Relaxed structures from a DFT study of cyclo[C(CH2CH3)(O)CHCHCHCH] adsorbed on Ni(111)

They can include metastable forms and reference structures, such as a clean host or a free molecule. Learned potentials proposed many of the starting structures, and made any amorphous part.

A slab (C7H9Ni64O, net moment 38.7 μB), relaxed in rev-vdW-DF2 with the first 32 atoms held:
81
Lattice="9.8909 0 0 -4.9455 8.5658 0 0 0 25" pbc="T T F"
Ni 0 0 6
Ni 2.473 0 6
Ni 4.946 0 6
Ni 7.418 0 6
Ni -1.236 2.141 6
Ni 1.236 2.141 6
Ni 3.709 2.141 6
Ni 6.182 2.141 6
Ni -2.473 4.283 6
Ni 0 4.283 6
Ni 2.473 4.283 6
Ni 4.946 4.283 6
Ni -3.709 6.424 6
Ni -1.236 6.424 6
Ni 1.236 6.424 6
Ni 3.709 6.424 6
Ni 0 1.428 8.019
Ni 2.473 1.428 8.019
Ni 4.946 1.428 8.019
Ni 7.418 1.428 8.019
Ni -1.236 3.569 8.019
Ni 1.236 3.569 8.019
Ni 3.709 3.569 8.019
Ni 6.182 3.569 8.019
Ni -2.473 5.71 8.019
Ni 0 5.71 8.019
Ni 2.473 5.71 8.019
Ni 4.946 5.71 8.019
Ni -3.709 7.852 8.019
Ni -1.236 7.852 8.019
Ni 1.236 7.852 8.019
Ni 3.709 7.852 8.019
Ni 1.226 0.708 10.037
Ni 3.709 0.721 10.01
Ni 6.179 0.72 10.005
Ni -0.012 2.837 10.05
Ni 4.964 2.85 10.041
Ni 2.478 2.86 10.025
Ni -1.231 4.984 10.023
Ni 1.244 4.99 10.021
Ni 6.191 4.983 10.025
Ni -2.468 7.135 10.02
Ni 0.009 7.133 10.016
Ni 2.484 7.138 10.042
Ni 4.943 7.137 10.031
Ni 8.65 0.712 10.072
Ni 7.432 2.831 10.064
Ni 3.719 5.02 10.068
Ni 3.712 2.148 12.014
Ni 1.279 2.152 12.014
Ni -2.455 4.287 12.018
Ni 0.025 4.289 12.012
Ni 2.49 4.29 12.033
Ni 4.96 4.273 12.022
Ni -3.653 6.389 12.001
Ni -1.225 6.412 12.021
Ni 1.216 6.389 12.01
Ni -4.866 8.547 12.047
Ni 2.341 8.545 12.038
Ni -2.44 8.562 12.008
Ni -0.046 8.553 11.987
Ni 6.183 2.118 12.131
Ni -1.184 2.144 12.204
Ni 3.708 6.442 12.157
O 4.318 7.671 13.585
C 7.053 0.214 13.994
C 6.689 1.633 14.031
C -0.844 1.515 14.123
C 7.933 2.406 14.108
C 8.536 0.087 14.373
H -1.93 3.448 14.438
H 1.413 8.053 14.434
H 0.132 1.807 14.522
H 5.769 1.989 14.511
C 3.791 8.218 15.838
H 3.414 7.183 15.909
H 4.88 8.171 16.009
H 6.976 0.577 16.75
C 8.067 0.538 16.886
H 8.448 1.569 16.851
H 8.262 0.146 17.895

A slab (C7H9Ni64O, net moment 38.9 μB), relaxed in rev-vdW-DF2 with the first 32 atoms held:
81
Lattice="9.8909 0 0 -4.9455 8.5658 0 0 0 25" pbc="T T F"
Ni 0 0 6
Ni 2.473 0 6
Ni 4.946 0 6
Ni 7.418 0 6
Ni -1.236 2.141 6
Ni 1.236 2.141 6
Ni 3.709 2.141 6
Ni 6.182 2.141 6
Ni -2.473 4.283 6
Ni 0 4.283 6
Ni 2.473 4.283 6
Ni 4.946 4.283 6
Ni -3.709 6.424 6
Ni -1.236 6.424 6
Ni 1.236 6.424 6
Ni 3.709 6.424 6
Ni 0 1.428 8.019
Ni 2.473 1.428 8.019
Ni 4.946 1.428 8.019
Ni 7.418 1.428 8.019
Ni -1.236 3.569 8.019
Ni 1.236 3.569 8.019
Ni 3.709 3.569 8.019
Ni 6.182 3.569 8.019
Ni -2.473 5.71 8.019
Ni 0 5.71 8.019
Ni 2.473 5.71 8.019
Ni 4.946 5.71 8.019
Ni -3.709 7.852 8.019
Ni -1.236 7.852 8.019
Ni 1.236 7.852 8.019
Ni 3.709 7.852 8.019
Ni 1.238 0.713 10.021
Ni 3.713 0.712 10.016
Ni 6.189 0.721 10.037
Ni 8.65 0.716 10.03
Ni -0.011 2.849 10.039
Ni 2.477 2.857 10.017
Ni 4.958 2.852 10.04
Ni -1.251 4.982 10.049
Ni 1.239 4.996 10.017
Ni 3.726 4.988 10.035
Ni -2.471 7.13 10.024
Ni 0.005 7.131 10.014
Ni 4.952 7.128 10.026
Ni 7.411 2.861 10.073
Ni 6.192 4.979 10.059
Ni 2.478 7.157 10.054
Ni 1.256 2.14 12.014
Ni 3.668 2.126 12.004
Ni -1.159 2.161 12.042
Ni 0.037 4.3 12.014
Ni 2.466 4.286 12.011
Ni -3.703 6.447 12.024
Ni -1.213 6.443 12.008
Ni 1.239 6.414 12.026
Ni 3.71 6.42 12.012
Ni -4.907 8.545 12.003
Ni -0.034 8.524 11.998
Ni -2.472 8.565 12.022
Ni 6.071 2.118 12.108
Ni 4.927 4.287 12.115
Ni 2.459 8.518 12.095
Ni -2.43 4.34 12.205
O 7.584 1.472 13.401
C 5.536 2.694 14.009
C 5.308 4.133 14.057
C 6.618 4.79 14.106
C 7.645 3.807 14.157
H 4.772 2.03 14.425
C 7.011 2.431 14.36
H -3.147 5.835 14.401
H 4.428 4.577 14.534
H -1.251 4.005 14.564
H 2.117 8.326 15.274
C 7.24 1.873 15.767
H 5.551 0.482 15.868
H 8.332 1.847 15.929
C 6.645 0.484 15.989
H 6.824 2.599 16.488
H 6.867 0.13 17.005

A slab (C7H9Ni64O, net moment 38.9 μB), relaxed in rev-vdW-DF2 with the first 32 atoms held:
81
Lattice="9.8909 0 0 -4.9455 8.5658 0 0 0 25" pbc="T T F"
Ni 0 0 6
Ni 2.473 0 6
Ni 4.946 0 6
Ni 7.418 0 6
Ni -1.236 2.141 6
Ni 1.236 2.141 6
Ni 3.709 2.141 6
Ni 6.182 2.141 6
Ni -2.473 4.283 6
Ni 0 4.283 6
Ni 2.473 4.283 6
Ni 4.946 4.283 6
Ni -3.709 6.424 6
Ni -1.236 6.424 6
Ni 1.236 6.424 6
Ni 3.709 6.424 6
Ni 0 1.428 8.019
Ni 2.473 1.428 8.019
Ni 4.946 1.428 8.019
Ni 7.418 1.428 8.019
Ni -1.236 3.569 8.019
Ni 1.236 3.569 8.019
Ni 3.709 3.569 8.019
Ni 6.182 3.569 8.019
Ni -2.473 5.71 8.019
Ni 0 5.71 8.019
Ni 2.473 5.71 8.019
Ni 4.946 5.71 8.019
Ni -3.709 7.852 8.019
Ni -1.236 7.852 8.019
Ni 1.236 7.852 8.019
Ni 3.709 7.852 8.019
Ni 3.716 0.703 10.026
Ni 6.183 0.705 10.023
Ni 8.661 0.708 10.014
Ni 0.008 2.863 10.04
Ni 2.469 2.857 10.029
Ni 4.947 2.854 10.021
Ni 7.423 2.853 10.017
Ni -1.223 4.993 10.042
Ni 3.7 4.991 10.037
Ni 6.187 4.998 10.017
Ni -2.455 7.129 10.036
Ni 2.459 7.123 10.047
Ni 4.949 7.138 10.017
Ni 1.242 0.733 10.055
Ni 1.228 5.002 10.073
Ni 0.01 7.121 10.059
Ni 4.952 0.022 12.024
Ni 7.443 0.018 12.007
Ni 3.749 2.12 12.002
Ni 6.183 2.14 12.022
Ni 8.621 2.1 11.999
Ni 2.553 4.303 12.036
Ni 4.966 4.281 12.014
Ni 7.378 4.268 12.004
Ni 3.748 6.441 12.013
Ni 6.176 6.427 12.011
Ni -2.47 8.561 12.012
Ni 4.949 8.555 12.026
Ni 1.224 2.091 12.099
Ni -0.112 4.259 12.12
Ni -1.254 6.427 12.118
Ni 1.28 6.482 12.198
O 1.407 3.616 13.393
C -0.623 4.828 14.027
C 1.477 5.96 14.149
C -0.867 6.263 14.061
C 0.437 6.931 14.1
C 0.854 4.579 14.363
H 0.555 7.979 14.391
H -1.368 4.15 14.457
H 2.47 6.181 14.545
H -1.75 6.703 14.537
H 2.951 2.983 15.342
H 0.469 3.075 15.827
C 1.071 3.997 15.762
C 2.535 3.688 16.076
H 3.158 4.594 16.064
H 0.652 4.71 16.494
H 2.625 3.236 17.074

A slab (C7H9Ni64O, net moment 39.1 μB), relaxed in rev-vdW-DF2 with the first 32 atoms held:
81
Lattice="9.8909 0 0 -4.9455 8.5658 0 0 0 25" pbc="T T F"
Ni 0 0 6
Ni 2.473 0 6
Ni 4.946 0 6
Ni 7.418 0 6
Ni -1.236 2.141 6
Ni 1.236 2.141 6
Ni 3.709 2.141 6
Ni 6.182 2.141 6
Ni -2.473 4.283 6
Ni 0 4.283 6
Ni 2.473 4.283 6
Ni 4.946 4.283 6
Ni -3.709 6.424 6
Ni -1.236 6.424 6
Ni 1.236 6.424 6
Ni 3.709 6.424 6
Ni 0 1.428 8.019
Ni 2.473 1.428 8.019
Ni 4.946 1.428 8.019
Ni 7.418 1.428 8.019
Ni -1.236 3.569 8.019
Ni 1.236 3.569 8.019
Ni 3.709 3.569 8.019
Ni 6.182 3.569 8.019
Ni -2.473 5.71 8.019
Ni 0 5.71 8.019
Ni 2.473 5.71 8.019
Ni 4.946 5.71 8.019
Ni -3.709 7.852 8.019
Ni -1.236 7.852 8.019
Ni 1.236 7.852 8.019
Ni 3.709 7.852 8.019
Ni 1.248 0.717 10.026
Ni 3.713 0.727 10.036
Ni 6.183 0.709 10.017
Ni 8.66 0.705 10.021
Ni 0.012 2.853 10.024
Ni 4.949 2.86 10.04
Ni 7.424 2.852 10.016
Ni -1.229 4.997 10.015
Ni 1.26 4.984 10.049
Ni 6.178 4.99 10.04
Ni 0.002 7.134 10.018
Ni 2.488 7.123 10.038
Ni 4.952 7.124 10.031
Ni 2.487 2.866 10.057
Ni 3.714 4.978 10.073
Ni -2.487 7.124 10.055
Ni 0.005 0.032 12.002
Ni 7.416 0.006 12.014
Ni -1.228 2.13 12.021
Ni 1.221 2.127 12.024
Ni 6.224 2.103 12.005
Ni -2.41 4.262 12
Ni -0.022 4.285 12.008
Ni -1.223 6.424 12.027
Ni 1.207 6.44 12.011
Ni 3.656 6.469 12.038
Ni -2.464 8.561 12.013
Ni 0.007 8.551 12.012
Ni 3.723 2.117 12.118
Ni 5.036 4.186 12.114
Ni -3.649 6.424 12.102
Ni 2.406 4.283 12.199
O 4.828 5.826 13.396
C 4.805 3.454 14.021
C 3.686 2.522 14.061
C 2.453 3.316 14.098
C 2.771 4.703 14.149
H 1.488 2.892 14.392
C 4.279 4.857 14.36
H 3.749 1.54 14.54
H 5.766 3.15 14.452
H 2.083 5.45 14.55
H 4.611 7.463 15.352
C 4.677 5.328 15.761
H 5.777 5.269 15.823
C 4.214 6.748 16.085
H 3.117 6.832 16.079
H 4.272 4.604 16.49
H 4.566 7.046 17.083

A slab (C7H9Ni64O, net moment 38.6 μB), relaxed in rev-vdW-DF2 with the first 32 atoms held:
81
Lattice="9.8909 0 0 -4.9455 8.5658 0 0 0 25" pbc="T T F"
Ni 0 0 6
Ni 2.473 0 6
Ni 4.946 0 6
Ni 7.418 0 6
Ni -1.236 2.141 6
Ni 1.236 2.141 6
Ni 3.709 2.141 6
Ni 6.182 2.141 6
Ni -2.473 4.283 6
Ni 0 4.283 6
Ni 2.473 4.283 6
Ni 4.946 4.283 6
Ni -3.709 6.424 6
Ni -1.236 6.424 6
Ni 1.236 6.424 6
Ni 3.709 6.424 6
Ni 0 1.428 8.019
Ni 2.473 1.428 8.019
Ni 4.946 1.428 8.019
Ni 7.418 1.428 8.019
Ni -1.236 3.569 8.019
Ni 1.236 3.569 8.019
Ni 3.709 3.569 8.019
Ni 6.182 3.569 8.019
Ni -2.473 5.71 8.019
Ni 0 5.71 8.019
Ni 2.473 5.71 8.019
Ni 4.946 5.71 8.019
Ni -3.709 7.852 8.019
Ni -1.236 7.852 8.019
Ni 1.236 7.852 8.019
Ni 3.709 7.852 8.019
Ni 3.691 0.701 10.05
Ni 6.177 0.7 10.022
Ni 8.666 0.708 10.018
Ni 4.945 2.848 10.015
Ni 7.421 2.846 10.014
Ni 0.005 2.853 10.022
Ni 2.477 2.859 10.025
Ni -1.234 5.011 10.035
Ni 1.243 5 10.024
Ni 6.19 4.985 10.001
Ni -0.008 7.13 10.046
Ni 4.965 7.13 10.05
Ni -2.465 7.15 10.048
Ni 1.24 0.701 10.064
Ni 3.719 5.021 10.062
Ni 2.491 7.129 10.051
Ni -0.02 0.035 12.044
Ni 4.955 0.005 12.016
Ni 7.382 0.024 12.003
Ni 6.179 2.131 12.019
Ni -1.237 2.157 12.007
Ni 1.24 2.179 12.015
Ni 3.717 2.163 12.01
Ni 4.953 4.241 12.008
Ni 7.439 4.222 11.993
Ni 0.019 4.283 12.017
Ni 2.485 4.301 12.03
Ni 6.25 6.297 12.034
Ni 1.241 6.415 12.023
Ni -1.239 6.404 12.145
Ni 2.461 0.042 12.198
Ni 3.762 6.419 12.168
O 4.45 7.602 13.603
C -3.378 6.23 13.997
C -1.963 6.612 14.031
C 1.719 0.04 14.111
C -1.901 8.076 14.104
H 3.934 0.046 14.445
H 6.223 5.269 14.437
C -4.216 7.458 14.377
H 1.492 1.035 14.506
H -1.201 5.985 14.512
C 5.215 7.425 15.847
H 4.495 6.593 15.928
H 4.647 8.354 16.023
H -3.008 6.333 16.749
H -2.845 8.101 16.837
C -3.566 7.271 16.885
H -3.991 7.26 17.898
